Relaxed structures: amorphous Co56Zr18Ta17Cu9

A learned potential made each cell by melting and quenching, and DFT then relaxed it at 0 K.

A cell of the glass, with its volume free (56 Co, 9 Cu, 17 Ta and 18 Zr atoms), relaxed in r2SCAN:
100
Lattice="11.1812 0 0 0 11.1812 0 0 0 11.1812" pbc="T T T"
Co 2.934 0.665 0.082
Zr 4.009 3.018 0.066
Co 10.291 8.106 0.062
Co 3.085 7.914 0.289
Ta 0.97 2.116 0.69
Co 9.542 2.16 0.955
Zr 6.826 2.602 1.032
Co 1.968 4.294 1.102
Cu 6.854 5.703 1.1
Cu 9.425 6.119 1.06
Co 10.608 4.125 1.248
Ta 4.22 9.957 1.246
Zr 1.096 6.715 1.509
Zr 4.171 5.637 1.559
Cu 6.885 11.112 1.782
Co 5.516 7.874 1.919
Co 4.603 1.149 2.088
Zr 8.011 8.085 2.211
Co 2.004 0.493 2.297
Co 10.619 8.451 2.316
Cu 1.919 9.147 2.443
Zr 10.618 10.957 2.425
Co 5.424 3.816 2.878
Cu 8.441 1.49 2.989
Ta 2.993 2.777 3.022
Zr 8.256 4.4 3.054
Co 0.635 4.759 3.251
Co 5.574 9.991 3.398
Co 6.05 5.992 3.599
Co 10.103 6.309 3.554
Zr 10.816 2.582 3.66
Co 2.763 5.38 3.702
Zr 3.904 7.707 3.83
Ta 5.898 1.739 4.052
Ta 7.872 10.552 4.257
Zr 3.429 10.767 4.294
Co 6.603 8.24 4.415
Co 0.801 10.024 4.426
Co 9.508 8.657 4.501
Co 1.38 1.176 4.598
Zr 0.926 7.478 4.607
Co 8.091 6.437 4.737
Co 10.228 0.325 5.152
Co 1.99 3.35 5.24
Co 9.71 4.362 5.176
Co 6.906 4.04 5.336
Co 3.799 1.693 5.439
Zr 4.348 4.378 5.516
Ta 8.388 2.04 5.686
Co 0.714 5.182 5.726
Co 5.882 10.981 5.835
Co 3.038 6.634 6.148
Co 10.07 6.833 6.138
Co 4.736 8.823 6.064
Cu 5.899 6.538 6.183
Co 2.295 9.031 6.186
Co 1.248 0.121 6.584
Ta 7.812 8.318 6.587
Co 8.345 10.67 6.602
Ta 10.711 9.371 6.696
Zr 0.098 2.652 6.897
Ta 5.635 2.072 7.018
Ta 8.394 5.333 6.998
Co 2.746 2.386 7.382
Co 0.869 7.224 7.421
Ta 3.705 10.854 7.376
Ta 2.142 4.975 7.817
Cu 6.342 4.403 7.864
Co 8.377 2.833 8.02
Co 10.604 4.926 8.049
Co 4.639 6.022 8.187
Co 5.66 8.576 8.17
Zr 9.701 0.461 8.36
Ta 3.213 7.946 8.423
Co 1.575 9.651 8.45
Co 7.138 6.721 8.584
Co 4.2 3.731 8.662
Zr 6.546 11.03 8.714
Ta 9.804 7.207 8.791
Co 8.227 9.12 8.886
Ta 1.571 0.809 9.117
Co 4.124 1.345 9.17
Co 10.742 9.488 9.385
Co 6.306 2.572 9.507
Cu 10.562 2.747 9.664
Co 1.943 3.238 9.707
Co 3.969 10.068 9.81
Cu 1.141 7.5 9.891
Co 8.308 1.681 10.227
Zr 8.455 4.62 10.167
Co 5.724 4.783 10.22
Co 3.055 5.676 10.243
Ta 0.417 5.06 10.31
Zr 5.363 7.394 10.499
Co 8.023 7.483 10.675
Co 10.729 0.514 10.764
Co 5.485 0.621 11.001
Co 6.411 9.564 11.001
Ta 1.316 9.88 11.176
Zr 8.768 10.337 11.178

A cell of the glass, with its volume free (56 Co, 9 Cu, 17 Ta and 18 Zr atoms), relaxed in r2SCAN:
100
Lattice="11.2184 0 0 0 11.2184 0 0 0 11.2184" pbc="T T T"
Co 10.153 10.584 0.21
Zr 1.573 10.739 0.174
Co 9.985 6.582 0.302
Zr 2.388 2.464 0.415
Ta 7.425 2.951 0.441
Co 6 8.129 0.42
Co 4.972 2.46 0.49
Co 7.287 5.792 0.508
Co 8.042 9.989 0.806
Cu 1.435 7.884 1.018
Ta 6.207 0.239 1.09
Zr 4.906 4.997 1.196
Cu 9.353 4.495 1.325
Co 8.929 1.18 1.351
Co 10.189 8.63 1.426
Zr 4.019 9.149 1.544
Co 0.033 0.825 1.775
Cu 2.222 5.411 1.84
Co 3.973 0.654 2.08
Zr 0.194 3.287 2.414
Cu 11.177 6.351 2.362
Co 6.036 6.879 2.406
Co 8.596 6.868 2.423
Co 0.811 9.768 2.58
Cu 7.316 4.685 2.724
Co 9.626 10.585 2.791
Co 2.001 1.125 2.909
Ta 7.353 8.922 2.949
Zr 5.686 2.432 3.085
Co 7.56 0.354 3.153
Ta 3.024 3.514 3.386
Ta 8.683 2.501 3.496
Co 2.869 10.134 3.706
Co 4.764 8.144 3.838
Co 5.452 10.605 3.807
Zr 2.198 7.298 3.855
Co 4.89 5.238 3.969
Ta 10.255 8.496 3.994
Co 1.062 4.908 4.166
Zr 9.69 5.338 4.325
Ta 0.195 0.392 4.39
Ta 6.945 6.412 4.716
Co 10.696 2.93 4.864
Co 6.893 3.826 5.024
Ta 3.919 0.913 5.097
Co 8.012 10.257 5.143
Co 1.75 2.454 5.191
Co 1.082 9.196 5.168
Co 6.823 1.384 5.27
Co 9.347 0.891 5.434
Co 4.471 3.232 5.389
Co 6.297 8.767 5.497
Co 3.015 5.142 5.586
Co 8.62 7.93 5.744
Co 3.768 9.549 5.77
Co 10.837 6.994 6.06
Ta 4.444 7.081 6.131
Cu 1.851 11.169 6.328
Ta 8.813 3.163 6.425
Co 5.479 5.049 6.493
Co 5.831 10.86 6.497
Ta 0.735 4.537 6.629
Zr 10.438 9.774 6.84
Co 9.023 5.667 6.855
Zr 1.764 7.688 7.138
Co 2.723 2.209 7.218
Ta 0.054 1.634 7.325
Ta 5.684 2.357 7.413
Cu 6.922 6.953 7.369
Co 7.556 9.285 7.478
Zr 8.135 0.527 7.694
Co 5.134 8.843 7.716
Co 7.145 4.474 7.766
Ta 3.546 4.469 7.871
Ta 3.873 0.082 8.082
Cu 9.191 7.646 8.208
Co 10.308 3.649 8.373
Co 11.089 6.061 8.417
Co 1.468 10.079 8.41
Co 1.456 3.452 9.024
Co 8.026 2.702 9.063
Co 2.275 6.189 9.149
Co 10.816 11.152 9.213
Co 1.774 1.091 9.323
Co 3.894 2.362 9.402
Co 8.908 9.837 9.394
Zr 5.46 6.576 9.534
Zr 3.279 8.771 9.609
Zr 8.682 5.178 9.672
Co 6.012 1.369 9.814
Cu 5.865 3.905 9.803
Zr 6.165 9.954 9.752
Zr 0.039 8.346 9.877
Co 8.23 0.69 10.4
Co 3.496 4.518 10.371
Zr 10.518 2.195 10.529
Co 3.996 0.28 10.795
Ta 8.232 7.942 10.758
Zr 0.74 5.177 10.877
Co 3.355 6.791 11.215

A cell of the glass, with its volume free (56 Co, 9 Cu, 17 Ta and 18 Zr atoms), relaxed in r2SCAN:
100
Lattice="11.2063 0 0 0 11.2063 0 0 0 11.2063" pbc="T T T"
Co 9.42 10.03 0.223
Co 1.202 0.663 0.541
Co 5.226 2.947 0.534
Ta 0.582 9.4 0.539
Ta 3.798 5.45 0.624
Co 8.13 7.572 0.633
Co 1.45 6.952 0.704
Zr 8.218 1.639 0.822
Zr 6.867 4.951 0.892
Zr 5.544 0.255 1.137
Co 1.581 4.327 1.13
Co 3.09 10.944 1.177
Zr 3.38 8.372 1.329
Ta 2.857 2.342 1.569
Co 6.128 8.846 1.621
Ta 11.006 2.592 1.91
Co 10.165 8.069 1.917
Co 8.945 4.091 2.009
Co 10.345 0.176 2.206
Ta 11.01 5.653 2.196
Ta 8.287 9.822 2.347
Co 6.479 2.58 2.509
Cu 5.192 6.723 2.542
Co 2.573 5.866 2.853
Zr 7.99 6.838 3.034
Cu 1.167 7.919 3.012
Cu 4.396 9.991 3.023
Co 4.405 1.325 3.196
Zr 4.621 4.197 3.4
Zr 1.451 10.907 3.368
Co 6.779 0.111 3.488
Co 8.713 2.265 3.497
Co 1.365 3.851 3.506
Co 10.479 9.28 3.887
Co 6.325 8.814 4.01
Cu 7.416 4.312 4.051
Co 10.072 4.358 4.174
Co 11.158 1.907 4.302
Co 10.24 7.007 4.436
Ta 9.378 0.229 4.643
Zr 3.621 7.742 4.665
Ta 1.057 5.87 4.947
Cu 5.811 6.16 4.911
Zr 2.767 2.13 4.966
Zr 6.525 1.971 5.197
Co 1.039 8.532 5.345
Co 8.574 8.799 5.272
Zr 4.542 10.796 5.366
Co 7.147 10.652 5.786
Co 0.741 3.509 5.937
Cu 3.344 4.844 5.945
Zr 8.259 6.071 5.947
Co 2.079 10.43 5.868
Ta 9.325 2.901 6.096
Co 10.609 10.018 6.285
Ta 6.249 8.403 6.473
Co 10.377 5.168 6.553
Ta 0.381 1.021 6.717
Co 2.408 7.334 6.947
Co 4.519 2.09 7.019
Co 8.78 0.369 7.144
Zr 5.945 4.401 7.173
Co 4.647 6.78 7.166
Zr 10.609 7.709 7.208
Co 3.826 9.217 7.404
Co 1.303 5.491 7.461
Co 2.955 0.393 7.695
Co 7.27 2.063 7.785
Co 8.241 9.286 7.813
Co 1.448 9.505 7.861
Ta 2.268 2.981 7.956
Co 8.569 4.326 8.099
Zr 5.826 11.02 8.138
Co 11.063 3.648 8.216
Cu 3.535 5.103 8.478
Co 5.703 8.46 8.834
Co 10.154 5.882 8.892
Ta 9.602 2.024 8.97
Ta 10.538 10.355 8.969
Co 1.011 0.954 9.119
Co 5.059 2.871 9.071
Zr 7.403 6.557 9.195
Zr 3.299 7.62 9.533
Co 8.241 0.149 9.582
Co 0.616 8.013 9.601
Cu 9.393 8.223 9.732
Co 7.224 3.549 9.822
Co 5.337 5.088 9.933
Zr 1.191 5.32 10.003
Co 2.235 10.131 10.002
Ta 3.506 1.128 10.116
Co 6.339 1.278 10.146
Co 3.165 3.544 10.397
Co 4.507 9.837 10.471
Cu 0.77 2.783 10.562
Ta 7.147 9.414 10.55
Ta 9.644 4.242 10.859
Co 10.353 0.896 10.988
Co 10.207 6.659 11.19
Co 5.567 7.31 11.152

A cell of the glass, with its volume free (56 Co, 9 Cu, 17 Ta and 18 Zr atoms), relaxed in r2SCAN:
100
Lattice="11.1998 0 0 0 11.1998 0 0 0 11.1998" pbc="T T T"
Zr 10.26 5.244 0.087
Co 4.707 4.742 0.242
Co 5.49 0.169 0.327
Cu 11.106 2.563 0.356
Zr 5.041 8.935 0.393
Ta 7.12 5.897 0.531
Co 9.886 0.321 0.753
Zr 2.18 4.287 0.894
Co 8.861 3.04 1.03
Co 2.22 1.713 1.15
Co 6.475 3.528 1.155
Co 7.407 1.262 1.254
Cu 7.369 8.298 1.333
Co 4.459 6.733 1.426
Co 0.267 7.221 1.407
Cu 2.381 8.701 1.488
Ta 4.566 1.931 1.954
Co 9.049 6.45 2.076
Zr 9.676 9.113 2.193
Co 3.723 10.75 2.198
Zr 0.946 10.953 2.158
Co 2.438 6.305 2.465
Cu 0.48 2.534 2.648
Zr 6.442 10.504 2.667
Ta 5.073 4.803 2.851
Zr 9.2 1.167 3.096
Co 2.933 3.664 3.116
Ta 8.132 4.319 3.072
Ta 11.155 5.209 3.155
Co 6.519 2.319 3.463
Co 2.613 1.368 3.656
Zr 4.136 8.343 3.677
Zr 7.095 7.117 3.835
Ta 1.074 7.935 3.835
Co 10.046 3.315 4.331
Co 9.818 7.212 4.294
Co 2.335 10.138 4.252
Co 4.529 0.013 4.417
Co 10.782 9.835 4.398
Cu 8.413 9.554 4.593
Co 1.326 3.441 4.71
Co 6.939 0.429 4.848
Ta 2.947 5.536 4.868
Ta 4.425 2.595 5.047
Co 6.24 4.503 4.959
Zr 0.502 1.011 5.151
Co 6.085 9.215 5.291
Co 9.172 0.573 5.481
Ta 7.903 2.662 5.641
Co 0.425 5.468 5.633
Co 5.113 6.874 5.683
Ta 9.025 5.308 5.824
Co 2.357 7.656 5.963
Co 2.921 0.797 6.196
Co 8.063 7.701 6.288
Cu 1.268 9.906 6.357
Co 5.503 0.559 6.569
Co 10.469 2.983 6.572
Co 9.808 9.914 6.607
Co 4.43 4.565 6.715
Zr 4.001 9.626 6.731
Zr 10.813 7.674 6.764
Co 6.843 5.605 6.931
Zr 1.948 3.566 7.093
Cu 6.045 2.942 7.25
Ta 7.42 10.056 7.199
Co 1.019 1.173 7.753
Co 1.481 6.112 7.817
Ta 3.858 6.695 7.802
Co 6.151 7.898 7.781
Ta 9.669 0.924 7.864
Co 8.458 3.484 8.047
Co 10.516 5.015 7.953
Co 7.284 1.059 8.111
Ta 4.033 1.584 8.27
Co 1.768 8.425 8.337
Co 0.062 10.114 8.388
Co 2.364 10.744 8.614
Ta 8.485 6.279 8.718
Cu 9.221 8.79 8.75
Co 10.748 2.947 9.007
Zr 5.879 4.727 9.108
Cu 5.525 10.573 9.083
Co 3.294 4.542 9.291
Co 3.775 8.879 9.344
Co 11.013 6.971 9.423
Co 0.995 4.694 9.655
Ta 1.84 2.278 9.874
Co 7.047 8.048 9.919
Co 0.077 0.548 10.106
Co 5.065 6.816 10.088
Co 9.059 1.804 10.159
Zr 6.494 2.027 10.192
Co 8.167 4.174 10.27
Zr 8.057 10.482 10.539
Zr 2.426 6.867 10.602
Co 4.125 2.51 10.693
Zr 0.251 9.231 10.742
Ta 3.099 11.074 10.927
Co 9.179 7.638 10.998
